Relaxed structures: Fm-3m Li2Te(111) on P63/mmc MoTe2(0001)

4 cells of Li2Te(111) on 7 of MoTe2(0001), with [1-10] along [5-4-10]; the film is strained by +2.3% and +2.3% in the plane and −0.9% along its normal. The learned potential PET-MAD placed the film on the substrate, for up to three pairs of terminations. DFT then relaxed up to 6 Å on each side of the interface, with the rest of the substrate held and the rest of the film rigid, and the same atoms of each slab alone.

The interface (40 Li, 28 Mo and 76 Te atoms), relaxed in r2SCAN+rVV10:
144
Lattice="-1.7729 9.2123 0 -7.0916 -6.1415 0 0 0 57.6" pbc="T T F"
Te -7.097 -2.047 6.813
Te -3.551 -2.047 6.813
Te -5.324 1.024 6.813
Te -1.778 1.024 6.813
Te -7.097 4.094 6.813
Te -3.551 4.094 6.813
Te -1.778 7.165 6.813
Mo -7.099 -4.094 8.603
Mo -5.326 -1.023 8.603
Mo -1.78 -1.023 8.603
Mo -7.099 2.048 8.603
Mo -3.553 2.048 8.603
Mo -5.326 5.119 8.603
Mo -1.78 5.119 8.603
Te -7.098 -2.047 10.397
Te -3.552 -2.047 10.397
Te -5.325 1.023 10.397
Te -1.779 1.023 10.397
Te -7.098 4.094 10.397
Te -3.552 4.094 10.397
Te -1.779 7.165 10.397
Te -7.092 -4.094 13.874
Te -5.319 -1.024 13.874
Te -1.773 -1.024 13.874
Te -7.092 2.047 13.874
Te -3.546 2.047 13.874
Te -5.319 5.118 13.874
Te -1.773 5.118 13.874
Mo -7.092 -2.047 15.67
Mo -3.546 -2.047 15.67
Mo -5.319 1.024 15.67
Mo -1.773 1.024 15.67
Mo -7.092 4.094 15.67
Mo -3.546 4.094 15.67
Mo -1.773 7.165 15.67
Te -7.092 -4.094 17.465
Te -5.319 -1.024 17.465
Te -1.773 -1.024 17.465
Te -7.092 2.047 17.465
Te -3.546 2.047 17.465
Te -5.319 5.118 17.465
Te -1.773 5.118 17.465
Te -7.092 -2.047 20.994
Te -3.546 -2.047 20.994
Te -5.319 1.024 20.994
Te -1.773 1.024 20.994
Te -7.092 4.094 20.994
Te -3.546 4.094 20.994
Te -1.773 7.165 20.994
Mo -7.092 -4.094 22.79
Mo -5.319 -1.024 22.79
Mo -1.773 -1.024 22.79
Mo -7.092 2.047 22.79
Mo -3.546 2.047 22.79
Mo -5.319 5.118 22.79
Mo -1.773 5.118 22.79
Te -7.092 -2.047 24.585
Te -3.546 -2.047 24.585
Te -5.319 1.024 24.585
Te -1.773 1.024 24.585
Te -7.092 4.094 24.585
Te -3.546 4.094 24.585
Te -1.773 7.165 24.585
Te -5.31 -1.019 28.038
Te -7.092 2.047 28.038
Te -5.315 5.117 28.049
Te -1.768 5.111 28.036
Te -7.089 -4.109 28.053
Te -1.779 -1.018 28.055
Te -3.53 2.048 28.055
Mo -7.079 -2.052 29.825
Mo -3.551 -2.051 29.843
Mo -5.319 1.031 29.83
Mo -7.083 4.086 29.841
Mo -3.539 4.098 29.84
Mo -1.775 7.155 29.826
Mo -1.768 1.02 29.865
Te -7.071 -4.09 31.639
Te -5.324 -1.005 31.618
Te -1.773 -1.042 31.64
Te -7.104 2.032 31.619
Te -3.549 2.057 31.641
Te -5.313 5.116 31.643
Te -1.749 5.112 31.613
Li -6.104 -4.635 34.692
Li -2.517 -1.567 34.685
Li -3.432 3.007 34.689
Li -6.969 -0.044 34.772
Te -5.19 -2.103 35.43
Te -1.655 0.985 35.421
Te -6.077 2.528 35.431
Te -2.553 5.592 35.441
Li -4.301 0.468 36.367
Li -0.773 3.535 36.368
Li -5.197 5.077 36.379
Li -1.656 8.16 36.369
Li -5.198 -2.094 38.238
Li -1.654 0.985 38.232
Li -6.08 2.521 38.238
Li -2.545 5.594 38.243
Te -4.312 0.471 39.153
Te -0.767 3.545 39.154
Te -5.199 5.079 39.163
Te -1.651 8.153 39.154
Li -6.085 -4.644 40.068
Li -2.539 -1.573 40.068
Li -6.971 -0.037 40.068
Li -3.425 3.033 40.068
Li -4.311 0.475 41.944
Li -0.765 3.546 41.944
Li -5.197 5.081 41.944
Li -1.651 8.152 41.944
Te -6.083 -4.643 42.861
Te -2.538 -1.573 42.861
Te -6.97 -0.037 42.861
Te -3.424 3.034 42.861
Li -5.198 -2.085 43.778
Li -1.652 0.986 43.778
Li -6.085 2.522 43.778
Li -2.539 5.592 43.778
Li -6.084 -4.643 45.654
Li -2.538 -1.572 45.654
Li -6.97 -0.037 45.654
Li -3.424 3.034 45.654
Te -5.197 -2.084 46.571
Te -1.651 0.986 46.571
Te -6.083 2.522 46.571
Te -2.538 5.593 46.571
Li -4.314 0.472 47.48
Li -0.768 3.543 47.48
Li -5.2 5.079 47.48
Li -1.654 8.149 47.48
Li -5.19 -2.081 49.347
Li -1.644 0.99 49.347
Li -6.076 2.525 49.347
Li -2.53 5.596 49.347
Te -4.306 0.473 50.28
Te -0.76 3.543 50.28
Te -5.192 5.079 50.28
Te -1.647 8.15 50.28
Li -6.078 -4.643 50.888
Li -2.532 -1.573 50.888
Li -6.965 -0.037 50.888
Li -3.419 3.033 50.888

The strained slab of Fm-3m Li2Te(111) alone (40 Li and 20 Te atoms), relaxed in r2SCAN+rVV10:
60
Lattice="-1.7729 9.2123 0 -7.0916 -6.1415 0 0 0 30.24" pbc="T T F"
Li -6.082 -4.644 7.123
Li -2.541 -1.572 7.116
Li -6.971 -0.038 7.116
Li -3.423 3.032 7.118
Te -5.198 -2.085 7.714
Te -1.651 0.985 7.713
Te -6.084 2.519 7.714
Te -2.539 5.592 7.713
Li -4.312 0.472 8.649
Li -0.762 3.542 8.646
Li -5.192 5.079 8.645
Li -1.653 8.147 8.646
Li -5.204 -2.087 10.51
Li -1.652 0.981 10.509
Li -6.087 2.519 10.506
Li -2.544 5.59 10.508
Te -4.315 0.473 11.424
Te -0.769 3.544 11.424
Te -5.201 5.079 11.424
Te -1.656 8.15 11.423
Li -6.087 -4.646 12.304
Li -2.541 -1.575 12.304
Li -6.973 -0.04 12.304
Li -3.427 3.031 12.304
Li -4.313 0.472 14.181
Li -0.767 3.543 14.181
Li -5.199 5.078 14.181
Li -1.654 8.149 14.181
Te -6.086 -4.646 15.097
Te -2.54 -1.575 15.097
Te -6.972 -0.04 15.097
Te -3.426 3.031 15.097
Li -5.2 -2.087 16.014
Li -1.654 0.984 16.014
Li -6.087 2.519 16.014
Li -2.541 5.59 16.014
Li -6.086 -4.646 17.89
Li -2.54 -1.575 17.89
Li -6.972 -0.04 17.89
Li -3.427 3.031 17.89
Te -5.199 -2.087 18.807
Te -1.653 0.984 18.807
Te -6.086 2.519 18.807
Te -2.54 5.59 18.807
Li -4.316 0.47 19.717
Li -0.77 3.541 19.717
Li -5.202 5.076 19.717
Li -1.657 8.147 19.717
Li -5.192 -2.083 21.583
Li -1.646 0.987 21.583
Li -6.078 2.523 21.583
Li -2.533 5.593 21.583
Te -4.308 0.47 22.516
Te -0.762 3.541 22.516
Te -5.194 5.076 22.516
Te -1.649 8.147 22.516
Li -6.08 -4.646 23.125
Li -2.534 -1.575 23.125
Li -6.967 -0.04 23.125
Li -3.421 3.031 23.125
